Relaxed crystal structures

Sc16HfSi15O56 (R-3m), relaxed in r2SCAN:
{"group": "R-3m", "cell": {"a": 13.199, "c": 16.251}, "sites": [["Hf", "3a", 0, 0, 0], ["Si", "9e", 0.5, 0, 0], ["Si", "18h", 0.0856, -0.0856, 0.1684], ["Si", "18g", 0.2495, 0, 0.5], ["Sc", "3b", 0, 0, 0.5], ["Sc", "9d", 0.5, 0, 0.5], ["Sc", "18h", -0.0831, 0.0831, 0.3327], ["Sc", "18f", 0.255, 0, 0], ["O", "6c", 0, 0, 0.3752], ["O", "18h", -0.1672, 0.1672, 0.0426], ["O", "18h", 0.0759, -0.0759, 0.0614], ["O", "18h", -0.0661, 0.0661, 0.1895], ["O", "18h", 0.2331, -0.2331, 0.3914], ["O", "18h", 0.1001, -0.1001, 0.5243], ["O", "36i", 0.2991, -0.0983, 0.5205], ["O", "36i", 0.0335, -0.2324, 0.3914]]}

PtSc16Si15O56 (R-3m), relaxed in r2SCAN:
{"group": "R-3m", "cell": {"a": 13.192, "c": 16.152}, "sites": [["Pt", "3a", 0, 0, 0], ["Si", "9e", 0.5, 0, 0], ["Si", "18h", 0.0846, -0.0846, 0.1671], ["Si", "18g", 0.2495, 0, 0.5], ["Sc", "3b", 0, 0, 0.5], ["Sc", "9d", 0.5, 0, 0.5], ["Sc", "18h", -0.0831, 0.0831, 0.3334], ["Sc", "18f", 0.254, 0, 0], ["O", "6c", 0, 0, 0.3751], ["O", "18h", -0.1678, 0.1678, 0.0425], ["O", "18h", 0.0753, -0.0753, 0.0578], ["O", "18h", -0.0659, 0.0659, 0.1876], ["O", "18h", 0.2334, -0.2334, 0.3921], ["O", "18h", 0.1001, -0.1001, 0.5249], ["O", "36i", 0.2988, -0.099, 0.5224], ["O", "36i", 0.0343, -0.232, 0.3917]]}

Sc15InHfSi15O56 (C2), relaxed in r2SCAN:
{"group": "C2", "cell": {"a": 13.288, "b": 13.238, "c": 9.351, "beta": 89.64}, "sites": [["In", "2a", 0, -0.0022, 0], ["Hf", "2a", 0, 0.2504, 0], ["Si", "4c", 0.2527, -0.0001, -0.0039], ["Si", "4c", 0.1233, 0.1279, 0.2521], ["Si", "4c", 0.1247, -0.1278, 0.2536], ["Si", "2a", 0, 0.5021, 0], ["Si", "4c", 0.2498, 0.2496, 0.498], ["Si", "2b", 0, 0.2512, 0.5], ["Si", "2b", 0, 0.7484, 0.5], ["Si", "4c", 0.624, 0.1252, 0.2506], ["Si", "4c", 0.6247, -0.1242, 0.25], ["Sc", "2b", 0, 0.5128, 0.5], ["Sc", "2b", 0, 0.0158, 0.5], ["Sc", "4c", 0.2528, 0.2646, -0.0023], ["Sc", "4c", 0.2512, -0.0055, 0.504], ["Sc", "4c", 0.3614, 0.1204, 0.2398], ["Sc", "4c", 0.3805, -0.1288, 0.2632], ["Sc", "2a", 0, 0.7445, 0], ["Sc", "4c", 0.1404, 0.1198, -0.2428], ["Sc", "4c", 0.1117, -0.1315, -0.2632], ["O", "4c", 0.375, 0.0009, 0.3759], ["O", "4c", -0.1239, 0.0001, 0.3784], ["O", "4c", 0.1275, 0.2523, -0.1247], ["O", "4c", 0.1274, -0.2511, -0.1248], ["O", "4c", 0.1391, -0.002, -0.0965], ["O", "4c", 0.0195, 0.1193, 0.1356], ["O", "4c", 0.0221, -0.1192, 0.1383], ["O", "4c", 0.1191, 0.0003, 0.3183], ["O", "4c", 0.2198, 0.0979, 0.1224], ["O", "4c", 0.2192, -0.0982, 0.1216], ["O", "4c", 0.6256, 0.0031, -0.0749], ["O", "4c", 0.2752, 0.3509, 0.6232], ["O", "4c", 0.2755, -0.3486, 0.6287], ["O", "4c", 0.6243, -0.0002, 0.3238], ["O", "4c", 0.4717, 0.1499, 0.6219], ["O", "4c", 0.4752, -0.151, 0.6265], ["O", "4c", 0.4715, 0.3458, 0.6196], ["O", "4c", 0.4683, -0.3471, 0.6161], ["O", "4c", 0.7197, 0.0993, 0.1258], ["O", "4c", 0.7136, -0.1004, 0.117], ["O", "4c", 0.3681, 0.2478, 0.8184], ["O", "4c", 0.3741, -0.247, 0.8235], ["O", "4c", 0.2748, 0.1492, 0.6225], ["O", "4c", 0.2761, -0.1497, 0.6255], ["O", "4c", 0.5252, 0.0997, 0.1256], ["O", "4c", 0.5223, -0.1, 0.1246], ["O", "4c", 0.3746, 0.2492, 0.4251], ["O", "4c", 0.3745, -0.2471, 0.4258]]}

Sc16SnSi15O56 (R-3m), relaxed in r2SCAN:
{"group": "R-3m", "cell": {"a": 13.201, "c": 16.208}, "sites": [["Sn", "3a", 0, 0, 0], ["Si", "9e", 0.5, 0, 0], ["Si", "18h", 0.0852, -0.0852, 0.1678], ["Si", "18g", 0.2494, 0, 0.5], ["Sc", "3b", 0, 0, 0.5], ["Sc", "9d", 0.5, 0, 0.5], ["Sc", "18h", -0.0831, 0.0831, 0.3328], ["Sc", "18f", 0.2551, 0, 0], ["O", "6c", 0, 0, 0.375], ["O", "18h", -0.1673, 0.1673, 0.0424], ["O", "18h", 0.0754, -0.0754, 0.0604], ["O", "18h", -0.0661, 0.0661, 0.1891], ["O", "18h", 0.2331, -0.2331, 0.3917], ["O", "18h", 0.1001, -0.1001, 0.5245], ["O", "36i", 0.299, -0.0985, 0.5213], ["O", "36i", 0.0338, -0.2323, 0.3915]]}

PbSc16Si15O56 (R-3m), relaxed in r2SCAN:
{"group": "R-3m", "cell": {"a": 13.222, "c": 16.251}, "sites": [["Pb", "3a", 0, 0, 0], ["Si", "9e", 0.5, 0, 0], ["Si", "18h", 0.0857, -0.0857, 0.1679], ["Si", "18g", 0.2493, 0, 0.5], ["Sc", "3b", 0, 0, 0.5], ["Sc", "9d", 0.5, 0, 0.5], ["Sc", "18h", -0.083, 0.083, 0.3329], ["Sc", "18f", 0.2565, 0, 0], ["O", "6c", 0, 0, 0.3752], ["O", "18h", -0.1679, 0.1679, 0.0429], ["O", "18h", 0.0793, -0.0793, 0.06], ["O", "18h", -0.0659, 0.0659, 0.1871], ["O", "18h", 0.2334, -0.2334, 0.3917], ["O", "18h", 0.1, -0.1, 0.5246], ["O", "36i", 0.2989, -0.098, 0.52], ["O", "36i", 0.0338, -0.2319, 0.3913]]}

Sc15HfIrSi15O56 (C2), relaxed in r2SCAN:
{"group": "C2", "cell": {"a": 13.227, "b": 13.223, "c": 9.331, "beta": 89.96}, "sites": [["Ir", "2a", 0, -0.0011, 0], ["Hf", "2a", 0, 0.2507, 0], ["Si", "4c", 0.2509, 0.0001, -0.0034], ["Si", "4c", 0.1232, 0.1267, 0.2508], ["Si", "4c", 0.1238, -0.1264, 0.2517], ["Si", "2a", 0, 0.502, 0], ["Si", "4c", 0.2502, 0.2498, 0.4983], ["Si", "2b", 0, 0.2509, 0.5], ["Si", "2b", 0, 0.7495, 0.5], ["Si", "4c", 0.6242, 0.1252, 0.2505], ["Si", "4c", 0.6249, -0.1242, 0.2503], ["Sc", "2b", 0, 0.5127, 0.5], ["Sc", "2b", 0, 0.0128, 0.5], ["Sc", "4c", 0.2534, 0.2627, -0.0036], ["Sc", "4c", 0.2512, -0.0043, 0.5032], ["Sc", "4c", 0.3635, 0.121, 0.2407], ["Sc", "4c", 0.3795, -0.1283, 0.2628], ["Sc", "2a", 0, 0.7465, 0], ["Sc", "4c", 0.1364, 0.1208, -0.2448], ["Sc", "4c", 0.1152, -0.1294, -0.2588], ["O", "4c", 0.375, 0.0011, 0.3757], ["O", "4c", -0.1248, 0, 0.3789], ["O", "4c", 0.127, 0.2528, -0.1254], ["O", "4c", 0.1272, -0.2517, -0.125], ["O", "4c", 0.135, -0.001, -0.0959], ["O", "4c", 0.0189, 0.1168, 0.1317], ["O", "4c", 0.02, -0.1164, 0.1339], ["O", "4c", 0.1191, 0.0004, 0.3179], ["O", "4c", 0.2196, 0.0982, 0.122], ["O", "4c", 0.2185, -0.0983, 0.1205], ["O", "4c", 0.6261, 0.0023, -0.0746], ["O", "4c", 0.2754, 0.3511, 0.6245], ["O", "4c", 0.2759, -0.3489, 0.6285], ["O", "4c", 0.6246, 0, 0.3242], ["O", "4c", 0.4726, 0.1503, 0.6228], ["O", "4c", 0.4755, -0.1509, 0.6267], ["O", "4c", 0.4727, 0.3469, 0.6217], ["O", "4c", 0.4709, -0.3478, 0.619], ["O", "4c", 0.7213, 0.0994, 0.1265], ["O", "4c", 0.7173, -0.1004, 0.1202], ["O", "4c", 0.3705, 0.2484, 0.8202], ["O", "4c", 0.3758, -0.2476, 0.8243], ["O", "4c", 0.2751, 0.1499, 0.6229], ["O", "4c", 0.2766, -0.15, 0.6247], ["O", "4c", 0.5253, 0.0992, 0.1257], ["O", "4c", 0.5236, -0.0997, 0.1241], ["O", "4c", 0.3745, 0.2499, 0.4257], ["O", "4c", 0.3744, -0.2475, 0.4266]]}

Sc16SnSi15O56 (R-3c), relaxed in r2SCAN:
{"group": "R-3c", "cell": {"a": 13.201, "c": 32.571}, "sites": [["Sn", "6b", 0, 0, 0], ["Si", "18d", 0.5, 0, 0], ["Si", "36f", -0.0853, 0.0849, 0.0843], ["Si", "18e", 0.2488, 0, 0.25], ["Si", "18e", 0.7522, 0, 0.25], ["Sc", "6a", 0, 0, 0.25], ["Sc", "18e", 0.4839, 0, 0.25], ["Sc", "36f", 0.258, -0.2421, 0.0004], ["Sc", "36f", 0.2576, 0.0059, 0.0063], ["O", "12c", 0, 0, 0.1874], ["O", "36f", 0.1661, -0.1674, 0.0215], ["O", "36f", -0.0762, 0.0741, 0.0307], ["O", "36f", 0.0663, -0.0661, 0.0948], ["O", "36f", -0.2344, 0.2317, 0.1957], ["O", "36f", -0.0993, 0.1, 0.2622], ["O", "36f", -0.2962, 0.0995, 0.2612], ["O", "36f", -0.298, 0.0989, 0.7585], ["O", "36f", -0.033, 0.2323, 0.1954], ["O", "36f", -0.0342, 0.2321, 0.6961]]}

YSc15SnSi15O56 (R-3c), relaxed in r2SCAN:
{"group": "R-3c", "cell": {"a": 13.232, "c": 32.656}, "sites": [["Sn", "6b", 0, 0, 0], ["Si", "18d", 0.5, 0, 0], ["Si", "36f", -0.0856, 0.0849, 0.0842], ["Si", "18e", 0.2496, 0, 0.25], ["Si", "18e", 0.7513, 0, 0.25], ["Y", "6a", 0, 0, 0.25], ["Sc", "18e", 0.4842, 0, 0.25], ["Sc", "36f", 0.2592, -0.2406, 0.002], ["Sc", "36f", 0.2582, 0.0065, 0.0065], ["O", "12c", 0, 0, 0.1835], ["O", "36f", 0.1658, -0.1667, 0.0216], ["O", "36f", -0.076, 0.0739, 0.0309], ["O", "36f", 0.0664, -0.0659, 0.095], ["O", "36f", -0.2338, 0.2312, 0.196], ["O", "36f", -0.1011, 0.1019, 0.2624], ["O", "36f", -0.2971, 0.0994, 0.2612], ["O", "36f", -0.2989, 0.0987, 0.7585], ["O", "36f", -0.033, 0.2322, 0.1953], ["O", "36f", -0.0342, 0.2324, 0.6961]]}

YSc15SnSi15O56 (C2), relaxed in r2SCAN:
{"group": "C2", "cell": {"a": 13.277, "b": 13.257, "c": 9.372, "beta": 89.47}, "sites": [["Sn", "2a", 0, -0.001, 0], ["Y", "2a", 0, 0.2534, 0], ["Si", "4c", 0.2535, 0.0003, -0.0021], ["Si", "4c", 0.1255, 0.1276, 0.2539], ["Si", "4c", 0.1257, -0.1274, 0.2537], ["Si", "2a", 0, 0.5013, 0], ["Si", "4c", 0.25, 0.2496, 0.4991], ["Si", "2b", 0, 0.2505, 0.5], ["Si", "2b", 0, 0.7486, 0.5], ["Si", "4c", 0.6235, 0.125, 0.2508], ["Si", "4c", 0.6254, -0.1239, 0.2512], ["Sc", "2b", 0, 0.5124, 0.5], ["Sc", "2b", 0, 0.0163, 0.5], ["Sc", "4c", 0.2526, 0.2651, -0.0008], ["Sc", "4c", 0.2491, -0.0046, 0.4987], ["Sc", "4c", 0.3641, 0.1196, 0.2392], ["Sc", "4c", 0.382, -0.1301, 0.2645], ["Sc", "2a", 0, 0.7417, 0], ["Sc", "4c", 0.1423, 0.1213, -0.2448], ["Sc", "4c", 0.1145, -0.1327, -0.2669], ["O", "4c", 0.3754, 0.0008, 0.3755], ["O", "4c", -0.1238, 0, 0.3771], ["O", "4c", 0.1348, 0.2513, -0.1327], ["O", "4c", 0.126, -0.2504, -0.1261], ["O", "4c", 0.1368, 0.0009, -0.0888], ["O", "4c", 0.0227, 0.1093, 0.1404], ["O", "4c", 0.0226, -0.1128, 0.1372], ["O", "4c", 0.1236, -0.0003, 0.3238], ["O", "4c", 0.2225, 0.0978, 0.1247], ["O", "4c", 0.2187, -0.0977, 0.1211], ["O", "4c", 0.6252, 0.0025, -0.0737], ["O", "4c", 0.2749, 0.3498, 0.6245], ["O", "4c", 0.2739, -0.3494, 0.626], ["O", "4c", 0.6242, 0.0001, 0.3252], ["O", "4c", 0.4726, 0.1501, 0.6223], ["O", "4c", 0.4746, -0.1517, 0.6257], ["O", "4c", 0.4724, 0.3457, 0.6216], ["O", "4c", 0.4678, -0.3476, 0.616], ["O", "4c", 0.7193, 0.0981, 0.1264], ["O", "4c", 0.7163, -0.0996, 0.1191], ["O", "4c", 0.3713, 0.2484, 0.8203], ["O", "4c", 0.3705, -0.2479, 0.819], ["O", "4c", 0.2756, 0.1503, 0.624], ["O", "4c", 0.2746, -0.1492, 0.6241], ["O", "4c", 0.5243, 0.1007, 0.1251], ["O", "4c", 0.5232, -0.0959, 0.129], ["O", "4c", 0.375, 0.2502, 0.4269], ["O", "4c", 0.3747, -0.2481, 0.4269]]}

YSc15SnSi15O56 (P1), relaxed in r2SCAN:
{"group": "P1", "cell": {"a": 9.386, "b": 9.381, "c": 9.369, "alpha": 89.55, "beta": 89.67, "gamma": 89.83}, "sites": [["Sn", "1a", -0.0001, 0.001, 0.0022], ["Y", "1a", 0.251, 0.2477, 0.4972], ["Si", "1a", 0.2535, 0.2535, -0.0024], ["Si", "1a", -0.2534, -0.253, 0.0017], ["Si", "1a", -0.0042, 0.2545, 0.2522], ["Si", "1a", -0.2533, 0.0017, -0.2534], ["Si", "1a", 0.2533, -0.0027, 0.2529], ["Si", "1a", 0.0016, -0.254, -0.2523], ["Si", "1a", 0.501, 0.5, -0.0001], ["Si", "1a", -0.0007, 0.5012, 0.4999], ["Si", "1a", 0.501, -0.0008, 0.4997], ["Si", "1a", 0.7495, 0.2509, 0.5005], ["Si", "1a", 0.2512, 0.7488, 0.5003], ["Si", "1a", 0.498, 0.7494, 0.2495], ["Si", "1a", 0.2522, 0.5013, 0.7497], ["Si", "1a", 0.7496, 0.5015, 0.2513], ["Si", "1a", 0.4995, 0.2496, 0.7496], ["Sc", "1a", -0.2585, 0.2451, -0.0109], ["Sc", "1a", 0.4905, 0.5151, 0.4983], ["Sc", "1a", -0.0193, 0.0143, 0.5023], ["Sc", "1a", -0.0189, 0.5096, 0.0094], ["Sc", "1a", 0.481, 0.0102, 0.0041], ["Sc", "1a", 0.7551, 0.746, 0.5], ["Sc", "1a", 0.2494, 0.4888, 0.2349], ["Sc", "1a", 0.5169, 0.7564, 0.7598], ["Sc", "1a", 0.5188, 0.2576, 0.2576], ["Sc", "1a", 0.7474, 0.4875, 0.7401], ["Sc", "1a", 0.2517, 0.7372, -0.0094], ["Sc", "1a", 0.0173, 0.2631, 0.76], ["Sc", "1a", 0.7366, -0.0173, 0.2434], ["Sc", "1a", 0.2469, -0.0196, 0.7346], ["Sc", "1a", 0.0189, 0.7542, 0.267], ["O", "1a", 0.3839, 0.3842, 0.3665], ["O", "1a", 0.1149, 0.1178, 0.6317], ["O", "1a", 0.6256, 0.6253, 0.6255], ["O", "1a", 0.8749, 0.8768, 0.3759], ["O", "1a", 0.8747, 0.3777, 0.877], ["O", "1a", 0.6201, 0.1226, 0.1229], ["O", "1a", 0.3764, 0.8741, 0.8745], ["O", "1a", 0.122, 0.624, 0.125], ["O", "1a", 0.1353, 0.1376, -0.0865], ["O", "1a", -0.1381, -0.1351, 0.0887], ["O", "1a", -0.0926, 0.1385, 0.1352], ["O", "1a", -0.1356, 0.0888, -0.1369], ["O", "1a", 0.1354, -0.0906, 0.1368], ["O", "1a", 0.0883, -0.1353, -0.1355], ["O", "1a", 0.1202, 0.1212, 0.3192], ["O", "1a", -0.1227, -0.1232, -0.3222], ["O", "1a", 0.1247, 0.3224, 0.1239], ["O", "1a", -0.3198, -0.1258, -0.1257], ["O", "1a", 0.3169, 0.1213, 0.121], ["O", "1a", -0.1207, -0.3195, -0.1199], ["O", "1a", 0.6235, 0.6265, -0.0741], ["O", "1a", 0.374, 0.3766, 0.0722], ["O", "1a", -0.0748, 0.6251, 0.6259], ["O", "1a", 0.377, 0.0718, 0.3734], ["O", "1a", 0.624, -0.0758, 0.6259], ["O", "1a", 0.0736, 0.3792, 0.3728], ["O", "1a", 0.6231, 0.6242, 0.3242], ["O", "1a", 0.378, 0.3771, 0.677], ["O", "1a", 0.3231, 0.6218, 0.6212], ["O", "1a", 0.3767, 0.6792, 0.3765], ["O", "1a", 0.6263, 0.3227, 0.6259], ["O", "1a", 0.6792, 0.3749, 0.3747], ["O", "1a", 0.1269, 0.8175, 0.6229], ["O", "1a", 0.1814, 0.874, 0.3789], ["O", "1a", 0.8136, 0.1197, 0.6164], ["O", "1a", 0.8798, 0.185, 0.3841], ["O", "1a", 0.6203, 0.819, 0.1248], ["O", "1a", 0.1823, 0.3778, 0.873], ["O", "1a", 0.8146, 0.6184, 0.1211], ["O", "1a", 0.3828, 0.1827, 0.8803], ["O", "1a", 0.1263, 0.6216, 0.8215], ["O", "1a", 0.3811, 0.8783, 0.1795], ["O", "1a", 0.621, 0.1242, 0.8216], ["O", "1a", 0.8787, 0.3849, 0.1818], ["O", "1a", 0.123, 0.4281, 0.6268], ["O", "1a", 0.5757, 0.8743, 0.3756], ["O", "1a", 0.4277, 0.1221, 0.6267], ["O", "1a", 0.8733, 0.5775, 0.3776], ["O", "1a", 0.424, 0.6238, 0.1246], ["O", "1a", 0.3766, 0.5745, 0.8742], ["O", "1a", 0.6232, 0.4245, 0.1266], ["O", "1a", 0.5762, 0.3765, 0.874], ["O", "1a", 0.1243, 0.6262, 0.4275], ["O", "1a", 0.3753, 0.8745, 0.5733], ["O", "1a", 0.6232, 0.1273, 0.4242], ["O", "1a", 0.8735, 0.3772, 0.5757]]}
